Relaxed structures: Fm-3m Pt(100) on P4132 Ta3Al2C(100)

13 cells of Pt(100) on 2 of Ta3Al2C(100), with [05-1] along [011]; the film is strained by −0.7% and −0.7% in the plane and +1.2% along its normal. The learned potential PET-MAD placed the film on the substrate, for up to three pairs of terminations. DFT then relaxed up to 6 Å on each side of the interface, with the rest of the substrate held and the rest of the film rigid, and the same atoms of each slab alone.

The interface (Al28C14Pt78Ta42), relaxed in r2SCAN+rVV10:
162
Lattice="7.0432 7.0432 0 -7.0432 7.0432 0 0 0 36" pbc="T T F"
C -2.559 4.613 6.548
C 4.484 4.613 6.548
Ta -5.476 7.379 6.533
Ta 1.567 7.379 6.533
Al 0.409 2.927 6.635
Al 0.409 9.97 6.635
Ta -0.728 5.473 6.773
Ta -0.728 12.516 6.773
Ta -4.422 4.923 7.347
Ta 2.621 4.923 7.347
Al -2.911 7.565 7.483
Al 4.132 7.565 7.483
C -6.141 6.148 8.025
C 0.902 6.148 8.025
Ta -2.094 3.265 8.108
Ta -2.094 10.308 8.108
Al -4.772 9.302 8.416
Al 2.271 9.302 8.416
Ta -0.341 0.856 8.552
Ta -0.341 7.899 8.552
Ta 0.315 4.433 9.207
Ta 0.315 11.476 9.207
Al -2.276 5.817 9.37
Al 4.767 5.817 9.37
C -0.85 2.637 9.762
Ta -4.952 6.721 9.771
Ta 2.091 6.721 9.771
C -0.85 9.68 9.762
Al -4.024 4.032 10.151
Al 3.019 4.032 10.151
Ta -2.628 8.48 10.341
Ta 4.415 8.48 10.341
Ta 0.874 2.072 10.971
Ta 0.874 9.115 10.971
Al -0.494 6.548 11.139
Al -0.494 13.591 11.139
Ta -1.442 3.84 11.522
C -4.402 7.924 11.522
C 2.641 7.924 11.522
Ta -1.442 10.884 11.522
Al 1.267 4.788 11.909
Al 1.267 11.832 11.909
Ta -3.203 6.163 12.084
Ta 3.84 6.163 12.084
Ta -3.842 9.675 12.734
Ta 3.206 9.671 12.739
Al -1.26 8.302 12.912
Al 5.776 8.297 12.918
C -2.652 4.395 13.279
Ta -5.596 7.374 13.29
Ta 1.451 7.358 13.297
C -2.642 11.442 13.277
Al 0.502 3.021 13.69
Al 0.515 10.075 13.679
Ta -0.893 5.577 13.851
Ta -0.877 12.64 13.857
Ta -4.395 4.984 14.494
Ta 2.649 4.956 14.494
Al 4.002 7.544 14.673
Al -3.059 7.573 14.654
Ta -2.111 3.192 15.048
C 0.903 6.133 15.044
C -6.15 6.197 15.046
Ta -2.083 10.251 15.038
Al 2.224 2.264 15.522
Al 2.248 9.296 15.516
Ta -0.347 7.822 15.623
Ta -0.345 0.844 15.666
Ta 0.272 4.407 16.215
Ta 0.328 11.529 16.224
Al -2.287 5.841 16.362
Al 4.805 5.805 16.373
C -0.761 9.658 16.66
C -0.97 2.661 16.823
Ta 2.037 6.725 16.839
Ta -5.044 6.785 16.865
Al 2.971 4.041 17.236
Al -4.018 4.061 17.182
Ta -2.618 8.484 17.376
Ta 4.378 8.473 17.43
Pt -1.64 10.951 18.025
Ta 0.764 9.246 18.124
Pt -1.679 4.169 18.168
Al -0.493 6.657 18.249
Ta 0.397 2.281 18.408
Al -0.566 13.502 18.526
Pt 3.934 6.035 18.746
Pt 1.21 4.828 18.814
Pt -3.149 6.271 18.8
Pt 1.336 11.841 18.799
Pt -3.948 9.704 19.266
Pt 3.168 9.811 19.355
Pt -5.479 7.412 19.546
Pt 1.875 7.408 19.605
Pt -1.279 8.783 19.733
Pt 5.301 8.209 19.927
Pt -0.798 6.04 20.521
Pt -0.856 11.507 20.468
Pt -0.623 3.409 20.677
Pt -3.056 4.661 21.109
Pt 1.483 10.712 21.301
Pt 1.619 2.388 21.503
Pt 4.029 5.974 21.453
Pt 1.451 5.192 21.558
Pt -0.278 13.736 21.569
Pt 3.326 8.627 21.728
Pt -2.775 10.23 21.65
Pt 0.534 8.149 21.76
Pt -4.644 6.78 21.853
Pt -2.175 7.609 21.944
Pt 0.086 3.684 23.433
Pt -2.524 3.181 23.493
Pt -1.498 11.905 23.474
Pt 0.602 1.043 23.633
Pt 2.822 4.28 23.624
Pt -0.39 6.349 23.605
Pt 2.314 6.923 23.588
Pt 5.022 7.559 23.567
Pt 1.142 12.312 23.573
Pt -3.081 5.763 23.656
Pt -3.773 8.644 23.686
Pt -0.985 9.248 23.673
Pt 1.755 9.658 23.682
Pt -0.977 2.089 25.588
Pt 1.732 2.63 25.588
Pt -4.228 4.256 25.588
Pt -1.519 4.798 25.588
Pt 1.19 5.339 25.588
Pt 3.899 5.881 25.588
Pt -4.77 6.965 25.588
Pt -2.061 7.506 25.588
Pt 0.648 8.048 25.588
Pt 3.357 8.59 25.588
Pt -2.603 10.215 25.588
Pt 0.106 10.757 25.588
Pt -0.436 13.466 25.588
Pt 0.648 1.004 27.571
Pt -2.603 3.172 27.571
Pt 0.106 3.713 27.571
Pt 2.815 4.255 27.571
Pt -3.144 5.88 27.571
Pt -0.435 6.422 27.571
Pt 2.273 6.964 27.571
Pt 4.982 7.506 27.571
Pt -3.686 8.589 27.571
Pt -0.977 9.131 27.571
Pt 1.732 9.673 27.571
Pt -1.519 11.84 27.571
Pt 1.19 12.382 27.571
Pt -0.978 2.09 29.505
Pt 1.731 2.632 29.505
Pt -4.228 4.257 29.505
Pt -1.519 4.799 29.505
Pt 1.189 5.341 29.505
Pt 3.898 5.883 29.505
Pt -4.77 6.966 29.505
Pt -2.061 7.508 29.505
Pt 0.648 8.05 29.505
Pt 3.357 8.592 29.505
Pt -2.603 10.217 29.505
Pt 0.106 10.759 29.505
Pt -0.436 13.468 29.505

The strained slab of Fm-3m Pt(100) alone (Pt78), relaxed in r2SCAN+rVV10:
78
Lattice="7.0432 7.0432 0 -7.0432 7.0432 0 0 0 23.04" pbc="T T F"
Pt 0.597 1.038 6.627
Pt -2.654 3.205 6.627
Pt 0.055 3.747 6.628
Pt 2.764 4.288 6.627
Pt -3.196 5.913 6.628
Pt -0.487 6.455 6.627
Pt 2.222 6.997 6.627
Pt 4.931 7.539 6.627
Pt -3.738 8.623 6.627
Pt -1.029 9.164 6.627
Pt 1.68 9.706 6.627
Pt -1.571 11.873 6.627
Pt 1.138 12.415 6.627
Pt -1.029 2.12 8.558
Pt 1.68 2.662 8.558
Pt -4.279 4.288 8.558
Pt -1.57 4.829 8.558
Pt 1.139 5.371 8.558
Pt 3.847 5.913 8.558
Pt -4.821 6.997 8.558
Pt -2.112 7.538 8.558
Pt 0.597 8.08 8.558
Pt 3.306 8.622 8.558
Pt -2.654 10.247 8.558
Pt 0.055 10.789 8.558
Pt -0.487 13.498 8.558
Pt 0.597 1.036 10.528
Pt -2.654 3.203 10.528
Pt 0.055 3.745 10.528
Pt 2.764 4.287 10.528
Pt -3.196 5.912 10.528
Pt -0.487 6.454 10.528
Pt 2.222 6.996 10.528
Pt 4.931 7.537 10.528
Pt -3.737 8.621 10.528
Pt -1.028 9.163 10.528
Pt 1.681 9.704 10.528
Pt -1.57 11.871 10.528
Pt 1.139 12.413 10.528
Pt -1.028 2.119 12.508
Pt 1.681 2.661 12.508
Pt -4.278 4.286 12.508
Pt -1.569 4.828 12.508
Pt 1.139 5.37 12.508
Pt 3.848 5.911 12.508
Pt -4.82 6.995 12.508
Pt -2.111 7.537 12.508
Pt 0.598 8.079 12.508
Pt 3.307 8.62 12.508
Pt -2.653 10.246 12.508
Pt 0.056 10.787 12.508
Pt -0.486 13.496 12.508
Pt 0.598 1.035 14.491
Pt -2.653 3.202 14.491
Pt 0.056 3.744 14.491
Pt 2.765 4.285 14.491
Pt -3.195 5.911 14.491
Pt -0.486 6.452 14.491
Pt 2.223 6.994 14.491
Pt 4.932 7.536 14.491
Pt -3.736 8.62 14.491
Pt -1.028 9.161 14.491
Pt 1.681 9.703 14.491
Pt -1.569 11.87 14.491
Pt 1.14 12.412 14.491
Pt -1.028 2.12 16.425
Pt 1.681 2.662 16.425
Pt -4.279 4.288 16.425
Pt -1.57 4.83 16.425
Pt 1.139 5.371 16.425
Pt 3.848 5.913 16.425
Pt -4.82 6.997 16.425
Pt -2.112 7.538 16.425
Pt 0.597 8.08 16.425
Pt 3.306 8.622 16.425
Pt -2.653 10.247 16.425
Pt 0.055 10.789 16.425
Pt -0.486 13.498 16.425

The interface (Al28C14Pt78Ta42), relaxed in r2SCAN+rVV10:
162
Lattice="7.0432 7.0432 0 -7.0432 7.0432 0 0 0 38.4" pbc="T T F"
Al -4.822 9.102 7.594
Al 2.221 9.102 7.594
Ta -0.221 0.896 7.872
Ta -0.221 7.939 7.872
Ta 0.292 4.331 8.399
Al -2.226 5.961 8.387
Al 4.817 5.961 8.387
Ta 0.292 11.374 8.399
C -0.906 2.657 8.815
C -0.906 9.7 8.815
Ta -5.013 6.684 9.055
Ta 2.03 6.684 9.055
Al -4.01 4.02 9.183
Al 3.033 4.02 9.183
Ta -2.635 8.544 9.456
Ta 4.408 8.544 9.456
Ta 0.87 2.084 10.155
Al -0.499 6.517 10.244
Ta 0.87 9.127 10.155
Al -0.499 13.56 10.244
Ta -1.425 3.837 10.641
Ta -1.425 10.88 10.641
C -4.397 7.935 10.666
C 2.646 7.935 10.666
Al 1.283 4.765 11.033
Al 1.283 11.808 11.033
Ta -3.199 6.162 11.224
Ta 3.844 6.162 11.224
Ta -3.829 9.683 11.856
Ta 3.214 9.683 11.856
Al -1.266 8.3 12.024
Al 5.777 8.3 12.024
C -2.635 4.403 12.415
Ta -5.593 7.355 12.435
Ta 1.45 7.355 12.435
C -2.635 11.446 12.415
Al 0.495 3.026 12.818
Al 0.495 10.069 12.818
Ta -0.88 5.601 12.982
Ta -0.88 12.644 12.982
Ta -4.402 4.963 13.62
Ta 2.641 4.963 13.62
Al -3.028 7.537 13.795
Al 4.016 7.537 13.795
Ta -2.072 3.209 14.194
C 0.891 6.176 14.206
Ta -2.092 10.248 14.208
C 0.866 13.184 14.185
Al -4.787 9.285 14.572
Al 2.262 9.307 14.575
Ta -0.308 0.857 14.724
Ta -0.321 7.929 14.737
Ta 0.34 4.396 15.374
Ta 0.304 11.435 15.397
Al -2.261 5.784 15.577
Al 4.766 5.754 15.562
C -0.843 2.608 15.921
Ta -4.954 6.703 15.922
Ta 2.087 6.712 15.995
C -0.885 9.671 15.971
Al -4.021 4.04 16.369
Al 3.006 3.965 16.357
Ta 4.423 8.489 16.517
Ta -2.627 8.463 16.562
Ta 0.913 2.027 17.109
Ta 0.895 9.1 17.105
Al -0.473 6.582 17.247
Al -0.51 13.572 17.263
Ta -1.433 3.864 17.581
C -4.498 7.772 17.74
Ta -1.534 10.844 17.732
C 2.668 8.002 17.787
Al 1.283 4.764 18.121
Al 1.217 11.81 18.068
Ta 3.9 6.205 18.282
Ta -3.321 6.162 18.441
Ta 3.284 9.818 18.871
Ta -3.963 9.424 19.027
Al 5.826 8.238 19.065
Al -1.349 8.263 19.127
C 3.966 4.299 19.203
Pt -0.565 5.716 19.538
C -2.054 4.104 19.615
Ta 1.635 7.404 19.602
Pt 0.498 9.895 19.613
Pt 0.576 2.869 19.771
Pt -0.692 12.899 19.782
Pt 1.831 12.15 20.383
Pt 2.42 4.931 20.477
Pt 4.074 7.199 20.708
Pt -1.942 10.435 20.658
Ta -5.919 7.568 20.822
Pt -3.188 7.864 20.914
Pt -1.791 2.596 21.013
Pt -2.76 5.268 21.063
Pt -0.337 7.756 21.31
Pt 2.584 9.442 21.299
Pt -0.757 12.079 22.498
Pt 0.31 3.292 22.599
Pt -4.074 9.862 22.63
Pt 0.946 5.87 22.661
Pt -0.343 0.639 22.847
Pt 3.657 5.489 22.858
Pt -4.696 7.063 22.989
Pt 1.817 11.402 22.999
Pt -1.91 6.561 23.146
Pt -1.424 9.396 23.059
Pt 4.029 8.186 23.179
Pt -2.482 3.832 23.264
Pt 1.191 8.639 23.263
Pt 1.865 4.307 24.752
Pt 1.312 1.7 24.906
Pt -2.539 10.926 24.935
Pt 0.731 13.065 24.919
Pt -1.326 2.196 25.018
Pt -0.727 4.902 24.956
Pt -3.588 5.494 25.043
Pt 5.141 6.498 24.953
Pt 2.385 6.963 24.992
Pt -3.08 8.246 24.97
Pt 0.146 10.423 24.992
Pt -0.368 7.608 25.073
Pt 2.875 9.782 25.074
Pt -0.336 0.582 26.957
Pt 0.206 3.291 26.957
Pt -2.503 3.833 26.957
Pt 3.456 5.458 26.957
Pt 0.747 6 26.957
Pt -1.961 6.542 26.957
Pt -4.67 7.083 26.957
Pt 3.998 8.167 26.957
Pt 1.289 8.709 26.957
Pt -1.42 9.251 26.957
Pt -4.128 9.792 26.957
Pt 1.831 11.418 26.957
Pt -0.878 11.96 26.957
Pt 1.289 1.666 28.94
Pt -1.42 2.207 28.94
Pt 1.83 4.375 28.94
Pt -0.878 4.916 28.94
Pt -3.587 5.458 28.94
Pt 5.081 6.542 28.94
Pt 2.372 7.083 28.94
Pt -0.337 7.625 28.94
Pt -3.046 8.167 28.94
Pt 2.914 9.792 28.94
Pt 0.205 10.334 28.94
Pt -2.504 10.876 28.94
Pt 0.747 13.043 28.94
Pt -0.334 0.582 30.875
Pt 0.207 3.291 30.875
Pt -2.502 3.832 30.875
Pt 3.458 5.458 30.875
Pt 0.749 6 30.875
Pt -1.96 6.541 30.875
Pt -4.669 7.083 30.875
Pt 4 8.167 30.875
Pt 1.291 8.708 30.875
Pt -1.418 9.25 30.875
Pt -4.127 9.792 30.875
Pt 1.833 11.417 30.875
Pt -0.876 11.959 30.875

The interface (Al28C14Pt78Ta42), relaxed in r2SCAN+rVV10:
162
Lattice="7.0432 7.0432 0 -7.0432 7.0432 0 0 0 36" pbc="T T F"
Ta -3.662 9.696 6.532
Ta 3.382 9.696 6.532
Al -1.196 1.212 6.557
Al -1.196 8.256 6.557
C -2.629 4.303 6.966
C -2.629 11.347 6.966
Al 0.64 3.128 7.169
Ta -5.612 7.454 7.189
Ta 1.431 7.454 7.189
Al 0.64 10.172 7.169
Ta -1.05 5.542 7.529
Ta -1.05 12.586 7.529
Ta -4.342 4.992 8.143
Ta 2.701 4.992 8.143
Al -3.039 7.538 8.28
Al 4.004 7.538 8.28
C 0.846 6.098 8.634
C 0.846 13.141 8.634
Ta -2.077 3.182 8.79
Ta -2.077 10.225 8.79
Al 2.246 2.286 9.094
Al 2.246 9.329 9.094
Ta -0.327 0.844 9.305
Ta -0.327 7.887 9.305
Ta 0.313 4.438 9.888
Ta 0.313 11.481 9.888
Al -2.271 5.801 10.076
Al 4.772 5.801 10.076
C -0.837 2.636 10.47
Ta -4.973 6.735 10.462
Ta 2.07 6.735 10.462
C -0.838 9.679 10.47
Al -4.025 4.031 10.855
Al 3.018 4.031 10.855
Ta -2.631 8.489 11.064
Ta 4.412 8.489 11.064
Ta 0.88 2.08 11.67
Ta 0.88 9.123 11.67
Al -0.494 6.549 11.845
Al 6.549 6.549 11.845
Ta -1.442 3.84 12.232
C -4.402 7.924 12.232
C 2.641 7.924 12.232
Ta -1.442 10.884 12.232
Al 1.267 4.788 12.618
Al 1.267 11.832 12.618
Ta -3.205 6.19 12.782
Ta 3.848 6.167 12.794
Ta -3.823 9.682 13.442
Ta 3.2 9.704 13.382
Al -1.238 1.281 13.607
Al -1.259 8.294 13.64
C -2.645 4.473 13.956
Ta 1.459 7.357 14.028
C -2.616 11.455 14.004
Ta -5.596 7.389 14.052
Al 0.535 3.049 14.399
Al 0.488 10.063 14.363
Ta -0.83 5.607 14.57
Ta -0.857 12.652 14.585
Ta -4.419 4.99 15.163
Ta 2.678 4.97 15.207
Al 4.063 7.538 15.367
Al -3.034 7.555 15.406
Ta -2.068 3.232 15.6
C 0.86 6.123 15.831
Ta -2.093 10.227 15.76
C 0.804 13.176 15.852
Al 2.323 9.302 15.991
Al -4.742 9.34 16.162
Ta -0.29 1.032 16.354
Ta -0.306 7.957 16.445
Ta 0.367 11.248 16.898
Ta 0.296 4.303 17.022
Al -2.202 5.82 17.049
Al 4.986 5.906 17.125
C -1.188 2.852 17.469
Ta -5.082 6.66 17.547
Ta 2.1 6.656 17.494
C -1.099 9.575 17.65
Al -3.957 4.081 17.721
Al 3.215 4.041 17.891
Ta 4.397 8.585 18.125
Ta -2.829 8.45 18.319
Pt 1.688 9.188 18.307
Pt 1.506 2.036 18.524
Pt -0.585 6.226 18.801
Pt -1.491 11.253 18.861
Pt 6.649 7.112 18.998
Pt -3.248 5.942 19.329
Pt -0.79 3.101 19.445
Pt 1.532 4.667 19.436
Pt 4.061 6.335 19.404
Pt 1.205 11.885 19.353
Pt -0.579 8.828 19.578
Pt 3.609 10.265 19.973
Pt 1.637 7.207 20.084
Pt -3.493 10.161 20.481
Pt -5.471 7.056 21.103
Pt -2.72 7.724 21.245
Pt 1.005 2.652 21.426
Pt 5.877 6.408 21.532
Pt -0.688 10.788 21.506
Pt -1.695 2.039 21.687
Pt -2.255 4.935 21.651
Pt 0.386 5.367 21.725
Pt 3.176 5.713 21.752
Pt 2.026 11.421 21.791
Pt -0.081 8.087 21.926
Pt 2.659 8.682 21.886
Pt -4.419 8.619 23.313
Pt 0.01 1.037 23.512
Pt -1.846 9.182 23.55
Pt -0.585 3.715 23.606
Pt 2.116 4.165 23.603
Pt -3.908 6.039 23.565
Pt 4.331 7.482 23.637
Pt -2.236 11.803 23.573
Pt 0.428 12.499 23.587
Pt -1.238 6.455 23.655
Pt 1.583 6.937 23.686
Pt 0.944 9.78 23.686
Pt 3.75 10.303 23.67
Pt -1.702 2.118 25.581
Pt 1.007 2.66 25.581
Pt -2.244 4.827 25.581
Pt 0.465 5.369 25.581
Pt 3.174 5.91 25.581
Pt 5.883 6.452 25.581
Pt -5.495 6.994 25.581
Pt -2.786 7.536 25.581
Pt -0.077 8.078 25.581
Pt 2.632 8.619 25.581
Pt -3.327 10.245 25.581
Pt -0.619 10.787 25.581
Pt 2.09 11.328 25.581
Pt -0.077 1.034 27.564
Pt -0.619 3.743 27.564
Pt 2.09 4.285 27.564
Pt 4.799 4.826 27.564
Pt -3.869 5.91 27.564
Pt -1.16 6.452 27.564
Pt 1.549 6.993 27.564
Pt 4.258 7.535 27.564
Pt -4.411 8.619 27.564
Pt -1.702 9.161 27.564
Pt 1.007 9.702 27.564
Pt 3.716 10.244 27.564
Pt 0.465 12.411 27.564
Pt -1.702 2.12 29.498
Pt 1.006 2.662 29.498
Pt -2.244 4.829 29.498
Pt 0.465 5.37 29.498
Pt 3.174 5.912 29.498
Pt 5.882 6.454 29.498
Pt -5.495 6.996 29.498
Pt -2.786 7.537 29.498
Pt -0.077 8.079 29.498
Pt 2.632 8.621 29.498
Pt -3.328 10.246 29.498
Pt -0.619 10.788 29.498
Pt 2.09 11.33 29.498
